Relaxed structures: amorphous Zr54Ta34Sc12 oxide

A learned potential made each cell by melting and quenching, and DFT then relaxed it at 0 K.

A cell of the glass, with its volume free (O65Sc4Ta10Zr17), relaxed in r2SCAN+rVV10:
96
Lattice="10.6583 0 0 0 10.6583 0 0 0 10.6583" pbc="T T T"
O 5.37 8.229 0.018
O 5.099 2.614 0.147
Ta 9.19 3.543 0.198
O 5.614 5.662 0.206
O 8.687 5.401 0.294
O 3.319 10.299 0.277
O 0.019 7.045 0.372
O 2.685 7.231 0.561
O 0.39 3.823 0.683
Ta 9.914 10.628 0.879
O 7.693 8.064 1.019
Ta 4.437 0.946 1.058
Zr 4.275 4.263 1.099
O 3.131 2.375 1.399
O 0.803 0.814 1.715
O 8.383 3.046 1.749
Sc 1.957 9.52 1.66
O 2.396 4.941 1.792
Sc 5.97 7.427 1.829
Zr 9.285 6.895 1.852
O 9.904 9.074 1.943
O 8.423 0.443 2.082
Zr 1.303 2.84 2.295
O 4.05 8.261 2.485
O 5.629 0.783 2.551
O 5.703 3.538 2.603
Ta 2.835 6.732 2.578
O 4.692 5.827 2.697
O 7.329 6.069 2.74
O 3.331 0.004 2.789
O 10.496 5.608 2.896
O 1.439 7.96 2.904
Zr 7.212 2.076 3.007
O 6.371 9.026 3.202
O 10.318 2.561 3.528
Zr 8.478 9.522 3.603
O 9.242 7.676 3.808
Ta 4.699 9.722 3.789
O 2.377 3.215 3.893
Ta 6.3 4.971 3.872
O 7.507 3.656 4.367
O 2.447 6.117 4.365
O 7.891 0.978 4.642
Zr 0.213 6.61 4.572
O 10.09 10.283 4.564
Ta 9.955 1.604 5.063
O 4.115 8.479 5.125
O 4.988 0.245 5.297
O 4.834 4.399 5.252
Zr 2.68 4.309 5.426
O 6.529 6.231 5.533
O 7.598 9.077 5.52
O 1.162 8.186 5.619
O 0.955 1.175 5.684
O 0.785 4.9 5.9
O 9.417 6.442 6.052
Zr 0.402 9.883 6.522
Zr 7.198 0.134 6.577
O 3.072 2.722 6.643
O 9.61 2.838 6.611
Zr 2.918 7.983 6.621
O 9.275 0.44 6.763
Ta 3.862 1.081 6.796
O 2.679 10.197 6.768
Ta 5.45 5.306 6.906
Zr 7.877 7.56 6.927
O 3.618 5.981 6.964
O 5.758 1.573 7.105
Zr 9.953 4.902 7.287
O 9.553 8.66 7.375
O 7.827 5.245 7.591
O 6.767 9.321 7.922
O 1.256 8.661 8.125
O 5.539 3.98 8.217
O 0.611 0.642 8.341
Ta 9.689 1.662 8.333
O 5.793 6.69 8.26
O 7.798 1.166 8.469
O 3.64 8.432 8.505
O 3.873 0.978 8.669
O 0.273 6.048 8.682
O 10.024 3.509 8.911
Zr 6.073 2.104 9.087
O 8.173 7.381 9.099
Sc 2.382 10.111 9.091
Zr 10.315 8.101 9.282
Zr 7.189 5.535 9.522
Zr 4.143 6.934 9.728
O 7.517 3.462 9.784
O 3.246 5.046 9.979
Zr 7.011 9.212 9.966
O 9.022 9.737 10.008
O 9.56 1.596 10.372
O 5.98 0.343 10.452
O 0.827 9.624 10.532
Sc 1.329 5.545 10.552

A cell of the glass, with its volume free (O66Sc3Ta11Zr17), relaxed in r2SCAN+rVV10:
97
Lattice="10.8757 0 0 0 10.8757 0 0 0 10.8757" pbc="T T T"
O 7.51 4.414 0.039
O 7.478 1.176 0.08
Zr 10.645 10.654 0.162
Zr 0.049 5.786 0.535
O 2.663 9.112 0.465
Ta 8.512 2.831 0.608
O 8.931 6.729 0.633
O 4.964 10.657 0.626
Ta 6.776 10.216 0.835
O 8.865 9.932 0.893
O 10.141 1.62 0.953
O 10.089 4.029 1
Zr 1.033 2.867 1.302
Zr 3.166 0.113 1.407
O 1.652 5.003 1.532
O 6.981 8.493 1.559
O 3.111 2.931 1.78
Ta 3.682 4.87 1.879
O 0.34 9.717 1.894
O 0.071 7.234 1.968
O 5.644 5.186 2.096
Zr 1.974 8.126 2.127
Zr 9.051 8.334 2.184
O 3.356 6.718 2.277
O 8 2.678 2.377
O 1.615 1.137 2.57
O 6.749 0.143 2.672
O 2.78 9.743 2.938
O 4.26 0.952 3.059
O 0.861 3.332 3.343
Sc 8.416 1.089 3.451
Ta 6.47 5.962 3.576
O 7.95 7.182 3.715
O 9.243 9.695 3.688
Zr 0.665 10.564 3.747
O 3.706 4.295 3.823
Zr 2.841 2.36 3.941
O 9.79 5.328 4.187
O 10.234 1.1 4.297
O 1.138 8.578 4.3
Ta 5.536 0.325 4.358
O 5.102 6.591 4.625
O 7.14 4.673 4.698
O 7.04 1.475 4.896
Ta 0.27 4.248 4.881
O 6.507 9.562 4.868
O 1.39 5.868 5.026
O 1.844 0.792 5.198
O 4.181 10.153 5.4
O 4.574 1.776 5.452
Sc 8.44 9.08 5.48
O 2.064 3.49 5.599
Sc 4.985 8.331 5.727
O 9.95 3.086 5.762
Zr 3.413 5.177 5.805
Zr 8.68 5.9 5.822
Ta 1.118 7.552 5.828
O 9.978 7.622 5.959
O 3.083 7.32 6.082
Zr 6.367 2.968 6.325
O 10.267 10.132 6.252
Zr 10.743 1.207 6.38
O 5.037 4.368 6.495
O 7.379 7.441 6.488
O 10.327 5.196 6.809
Zr 3.247 0.479 6.858
O 7.845 4.358 7.153
O 8.901 1.683 7.258
O 8.064 9.805 7.45
O 1.136 8.291 7.604
O 5.303 8.659 7.596
O 1.314 0.539 7.724
O 2.675 4.937 7.77
O 6.315 1.745 7.854
O 0.369 2.823 7.901
Ta 9.515 3.6 7.856
O 3.498 2.041 8.094
Zr 10.147 9.132 8.168
Ta 6.949 8.362 8.313
O 3.36 10.082 8.41
Zr 7.794 0.811 8.816
O 8.882 7.68 8.878
Zr 1.852 2.072 9.046
O 9.704 10.869 9.221
O 9.63 5.086 9.321
O 6.538 6.738 9.309
O 3.675 7.048 9.268
Zr 2.461 8.631 9.314
O 8.826 2.648 9.462
Ta 2.784 5.42 9.536
O 6.905 9.777 9.72
O 0.476 9.14 9.86
Ta 8.111 5.976 10.02
O 1.308 6.562 10.041
O 1.539 3.754 10.212
O 1.689 0.997 10.849
O 4.016 4.785 10.85

A cell of the glass, with its volume free (O69Sc5Ta11Zr17), relaxed in r2SCAN+rVV10:
102
Lattice="10.8763 0 0 0 10.8763 0 0 0 10.8763" pbc="T T T"
Ta 9.3 7.539 0.002
O 0.215 8.583 0.11
O 3.862 1.075 0.154
O 10.392 6.078 0.244
O 5.44 5.07 0.488
O 7.709 6.484 0.494
O 4.312 8.705 0.619
Zr 5.809 7.094 0.714
Sc 5.308 10.692 0.812
Sc 4.414 3.108 0.935
O 2.016 5.409 1.028
O 9.65 1.229 1.075
O 10.644 3.54 1.191
Ta 7.838 1.68 1.395
O 8.999 8.791 1.418
O 6.501 8.919 1.65
O 5.726 1.793 1.897
Zr 0.283 5.371 2.056
O 2.146 8.389 2.116
Zr 0.731 2.053 2.153
O 2.81 2.503 2.193
Zr 0.21 9.035 2.209
O 7.839 3.263 2.478
O 0.803 0.095 2.637
O 4.877 6.999 2.593
Ta 3.849 8.682 2.601
O 7.61 0.332 2.713
O 4.388 10.477 2.719
O 10.635 7.164 2.867
O 4.576 4.416 3.013
Ta 7.77 9.159 3.081
O 1.303 4.066 3.316
O 9.596 4.861 3.747
O 9.57 9.642 3.682
Sc 5.783 0.935 3.811
Ta 3.188 3.5 3.831
O 7.885 7.507 3.884
O 10.564 1.996 3.977
Ta 8.031 3.84 4.258
O 1.085 9.152 4.393
O 6.455 9.824 4.436
O 4.246 2.044 4.516
Zr 5.001 6.135 4.452
O 3.881 8.259 4.547
O 6.656 4.969 4.639
Zr 10.832 0.066 4.681
Sc 9.742 7.085 4.829
O 7.259 2.128 4.898
Sc 0.189 3.827 5.026
O 3.281 5.307 5.103
O 0.532 6.032 5.242
O 2.004 2.707 5.283
Zr 2.507 9.297 5.775
O 1.573 0.257 5.933
O 9.144 3.536 5.934
O 4.045 10.791 5.891
O 5.851 7.061 6.092
O 9.338 0.299 6.18
O 9.787 8.604 6.247
Zr 5.747 9.393 6.296
Ta 3.132 1.58 6.401
O 8.756 6.108 6.57
O 4.123 3.259 6.703
Zr 1.886 5.945 6.676
Zr 8.144 1.878 6.816
O 0.779 4.24 6.918
O 6.368 0.288 7.022
O 1.706 8 7.053
O 4.148 8.711 7.34
O 7.351 8.726 7.472
Zr 7.155 6.674 7.623
Ta 9.158 9.732 7.569
Zr 9.931 4.756 7.847
O 6.629 2.631 7.888
O 1.948 1.749 7.958
O 3.19 5.189 8.222
O 9.398 2.801 8.307
O 4.28 1.484 8.389
O 5.893 5.017 8.426
O 10.814 10.089 8.36
Ta 4.491 3.689 8.477
O 0.513 6.315 8.451
O 8.189 0.441 8.562
Ta 6.267 0.982 8.953
O 8.36 5.535 9.033
Zr 0.832 8.377 9.01
O 9.292 8.177 9.097
Zr 4.102 8.574 9.319
O 2.439 10.036 9.346
O 5.326 10.257 9.532
Ta 2.574 1.034 9.635
O 0.278 4.079 9.563
O 5.758 7.389 9.564
O 2.516 7.351 9.74
Zr 1.879 5.284 9.945
O 5.657 2.852 10.047
O 3.173 3.475 10.022
Zr 10.166 2.504 10.213
Zr 7.018 4.54 10.183
O 1.084 1.493 10.732
O 6.979 0.701 10.817
O 8.23 3.066 10.771

A cell of the glass, with its volume free (O66Sc3Ta11Zr17), relaxed in r2SCAN+rVV10:
97
Lattice="10.7492 0 0 0 10.7492 0 0 0 10.7492" pbc="T T T"
Ta 0.91 2.306 0.146
O 2.532 7.985 0.14
Ta 10.631 6.027 0.686
Zr 4.486 7.596 0.728
O 3.213 10.563 0.987
O 2.449 2.418 1.09
Zr 1.492 9.521 1.119
O 5.558 5.891 1.212
O 8.259 0.255 1.256
Sc 7.577 6.094 1.277
O 10.725 7.923 1.32
Ta 4.175 1.396 1.376
O 10.273 2.172 1.424
O 1.323 5.291 1.548
O 5.922 0.576 1.566
O 4.782 3.286 1.79
O 7.703 7.924 2.138
O 9.41 5.977 2.207
O 3.502 6.215 2.475
O 5.077 8.617 2.474
O 0.516 10.688 2.467
Ta 9.502 0.882 2.604
Zr 6.878 9.794 2.572
Ta 4.976 4.845 2.795
O 7.058 4.698 2.87
O 2.115 8.795 2.935
O 8.155 2.126 3.233
Zr 9.575 7.866 3.217
O 3.992 1.239 3.318
O 8.863 9.814 3.278
Zr 1.711 5.195 3.518
O 0.944 3.429 3.625
Zr 3.751 7.91 3.979
O 3.453 4.094 4.156
O 5.308 6.169 4.219
Ta 7.556 3.518 4.341
O 0.015 6.239 4.264
O 10.26 1.009 4.439
O 5.688 3.196 4.483
Zr 1.203 10.274 4.457
O 6.696 10.553 4.533
Ta 3.927 2.255 4.916
O 9.482 3.835 4.875
O 8.423 7.135 4.856
O 10.661 8.818 4.932
O 2.621 6.54 4.97
O 2.155 1.513 5.148
O 3.026 9.615 5.094
Zr 0.371 2.579 5.337
O 5.21 8.403 5.442
Ta 9.607 5.672 5.647
O 7.623 5.01 5.737
Zr 6.467 6.842 5.666
O 7.72 2.172 5.974
O 4.93 1.031 6.147
O 1.057 4.459 6.137
Ta 6.974 0.411 6.261
Sc 3.131 5.181 6.334
O 0.717 10.623 6.578
O 3.623 3.179 6.699
O 8.552 10.285 6.721
Zr 4.08 9.657 6.775
O 5.051 5.708 6.891
O 10.068 7.006 6.97
Zr 10.185 9.075 7.016
O 10.362 2.426 7.417
O 9.598 4.752 7.61
O 6.907 7.228 7.637
O 3.285 8.096 7.551
O 6.041 9.792 7.556
Zr 8.356 2.984 7.94
O 6.544 1.715 8.134
O 3.354 0.317 8.154
O 2.273 5.487 8.16
Zr 4.521 2.081 8.258
Zr 0.791 4.097 8.261
Sc 1.387 0.383 8.407
O 7.337 4.698 8.543
O 0.899 9.032 8.555
Ta 5.613 5.609 8.707
Zr 8.816 6.349 8.799
O 8.85 8.39 8.793
O 1.778 2.404 8.983
O 4.788 3.992 9.021
Zr 2.125 7.379 8.975
Ta 6.906 8.769 9.04
O 0.201 6.543 9.548
O 7.659 10.408 9.527
O 4.283 6.681 9.597
O 8.49 2.4 9.803
O 6.984 6.864 9.964
O 4.948 1.622 10.274
O 0.309 4.051 10.273
O 0.816 0.41 10.428
O 5.618 8.961 10.444
Zr 7.057 1.189 10.489
O 8.926 5.465 10.627

A cell of the glass, with its volume free (O65Sc4Ta10Zr17), relaxed in r2SCAN+rVV10:
96
Lattice="10.5104 0 0 0 10.5104 0 0 0 10.5104" pbc="T T T"
O 8.333 0.636 0.067
O 2.789 6.439 0.182
O 7.417 7.585 0.174
O 3.934 3.703 0.336
O 2.263 0.556 0.438
Ta 6.32 0.864 0.352
Zr 0.403 9.988 0.54
Zr 5.66 6.803 0.713
O 4.495 0.737 0.977
O 4.378 8.422 0.971
Zr 0.198 3.407 1.363
O 10.482 1.263 1.604
O 8.631 2.893 1.622
O 0.631 7.188 1.633
Sc 8.908 7.484 1.665
O 2.025 2.671 1.889
O 6.884 0.321 2.094
O 9.581 5.282 2.06
O 9.428 9.604 2.078
Zr 3.614 4.001 2.199
O 4.403 6.051 2.164
Zr 2.669 7.391 2.161
Ta 8.65 1.03 2.349
O 7.048 6.108 2.307
O 1.705 9.534 2.261
Ta 2.705 0.842 2.457
O 5.74 3.892 2.663
O 2.079 5.368 2.742
Zr 7.942 4.357 2.979
O 4.025 10.132 3.289
O 3.881 2.204 3.352
O 0.146 3.587 3.617
O 9.455 7.6 3.612
O 6.791 8.456 3.57
O 7.531 2.203 3.682
Zr 0.323 5.888 3.71
Sc 0.193 9.356 3.797
Sc 5.469 5.958 3.92
O 1.459 0.831 3.952
O 1.47 7.719 4.02
O 9.35 0.586 4.145
O 4.026 7.664 4.061
Zr 5.577 2.755 4.351
Ta 5.363 9.366 4.394
O 8.946 5.524 4.734
O 5.857 0.717 4.761
O 6.824 4.568 4.765
O 4.16 4.459 4.916
Zr 0.374 2.167 5.029
Zr 8.094 7.68 5.198
O 8.994 2.857 5.518
O 1.697 5.812 5.516
O 6.081 6.965 5.533
Zr 7.838 1.013 5.643
Zr 2.728 7.775 5.679
O 9.679 8.89 5.734
O 1.916 2.946 6.025
O 6.961 9.503 5.979
O 4.464 9.128 6.134
O 6.656 2.67 6.184
O 1.692 9.442 6.162
Ta 8.232 4.409 6.341
Ta 2.826 4.535 6.38
O 9.923 0.901 6.736
O 10.061 4.779 6.891
O 3.655 6.447 7.016
O 8.135 6.642 7.032
Ta 0.177 9.466 7.33
Zr 5.668 6.425 7.466
O 4.723 1.154 7.59
O 6.691 4.699 7.58
Ta 5.567 9.961 7.596
O 7.2 0.862 7.787
O 4.176 3.953 7.754
Zr 5.866 2.779 8.059
O 8.641 3.213 8.11
O 0.502 7.787 8.114
O 1.721 4.725 8.154
O 6.335 8.151 8.215
O 8.814 9.467 8.157
O 3.802 9.392 8.488
Zr 9.106 1.225 8.742
Ta 10.353 4.286 8.718
Zr 8.408 7.699 8.858
O 0.366 0.065 9.007
O 9.498 5.862 9.365
Sc 3.342 4.896 9.518
O 5.218 5.935 9.522
O 5.768 10.046 9.68
O 10.325 2.64 9.796
O 6.352 2.514 10.007
Zr 0.882 6.884 10.089
O 1.975 8.721 10.32
Ta 3.625 9.766 10.308
O 9.809 8.272 10.389
O 0.902 4.752 10.476

A cell of the glass, with its volume free (O66Sc3Ta11Zr17), relaxed in r2SCAN+rVV10:
97
Lattice="10.8916 0 0 0 10.8916 0 0 0 10.8916" pbc="T T T"
O 9.68 8.858 0.035
O 2.37 5.406 0.12
Zr 4.061 10.229 0.194
Zr 0.409 10.273 0.21
Zr 2.505 2.148 0.418
Ta 7.748 9.367 0.392
Ta 10.087 2.173 0.463
Ta 6.45 5.539 0.5
O 7.293 7.391 0.89
O 4.229 1.28 1.151
O 0.826 1.41 1.28
O 9.455 0.408 1.376
O 4.974 5.416 1.704
O 6.876 10.817 1.666
O 9.28 3.118 1.846
Ta 3.071 5.462 1.79
O 1.524 9.617 1.76
O 2.899 3.455 1.99
O 7.576 5.155 2.104
O 3.116 7.323 2.055
O 8.607 9.031 2.285
O 4.279 9.901 2.26
O 10.124 6.394 2.696
Zr 8.275 7.033 2.753
Ta 8.296 10.812 2.942
Zr 5.068 0.922 2.983
Ta 2.73 8.917 3
O 1.68 5.336 3.105
O 6.173 2.661 3.216
Zr 8.022 3.527 3.39
Sc 2.249 3.496 3.937
O 8.722 1.564 3.958
O 6.789 7.611 3.998
O 6.618 0.147 4.14
O 1.273 8.09 4.079
O 3.807 1.957 4.33
Zr 0.347 6.298 4.349
O 3.899 7.936 4.471
O 2.893 10.185 4.519
O 3.915 4.879 4.656
O 8.811 9.999 4.722
O 1.053 2.073 4.775
O 6.728 4.862 4.808
O 9.359 4.086 4.92
Zr 5.295 6.626 4.994
O 9.214 6.881 5.023
Sc 5.227 3.363 5.089
O 1.114 4.487 5.373
Zr 2.319 0.803 5.727
Ta 7.878 0.816 5.71
O 6.847 2.315 5.884
Zr 2.468 8.387 5.981
Zr 8.339 8.449 6.004
Zr 8.24 5.255 6.24
O 1.324 6.809 6.273
Zr 10.818 3.064 6.397
O 6.745 7.177 6.428
O 1.216 10.094 6.418
O 9.487 1.227 6.682
Sc 2.671 5.196 6.682
O 4.072 6.727 6.741
O 7.154 10.297 6.826
O 3.913 0.889 6.998
O 4.122 3.54 6.954
O 1.104 1.62 7.315
O 9.615 9.265 7.375
O 9.067 3.878 7.548
O 8.829 6.81 7.586
O 6.722 4.896 7.657
O 1.006 4.159 7.83
O 2.864 8.803 7.898
Zr 10.883 10.876 7.881
Ta 4.422 2.164 8.27
O 5.421 8.436 8.317
O 6.332 2.323 8.476
Zr 6.787 6.84 8.504
O 2.644 5.934 8.653
Zr 6.382 10.245 8.789
Ta 3.758 7.546 8.905
Ta 7.576 3.724 9.051
Zr 9.877 7.986 9.05
O 0.535 9.34 9.211
O 7.822 8.409 9.336
O 4.793 0.426 9.392
O 3.219 2.884 9.527
Ta 1.169 4.936 9.537
O 10.798 6.236 9.624
O 10.563 0.833 9.819
O 7.867 5.555 9.865
O 5.311 6.366 9.909
O 8.888 2.796 9.999
O 7.867 10.793 9.974
O 2.32 0.226 10.492
O 3.318 8.4 10.473
O 0.638 3.424 10.66
O 6.365 3.8 10.655
O 5.883 9.354 10.69
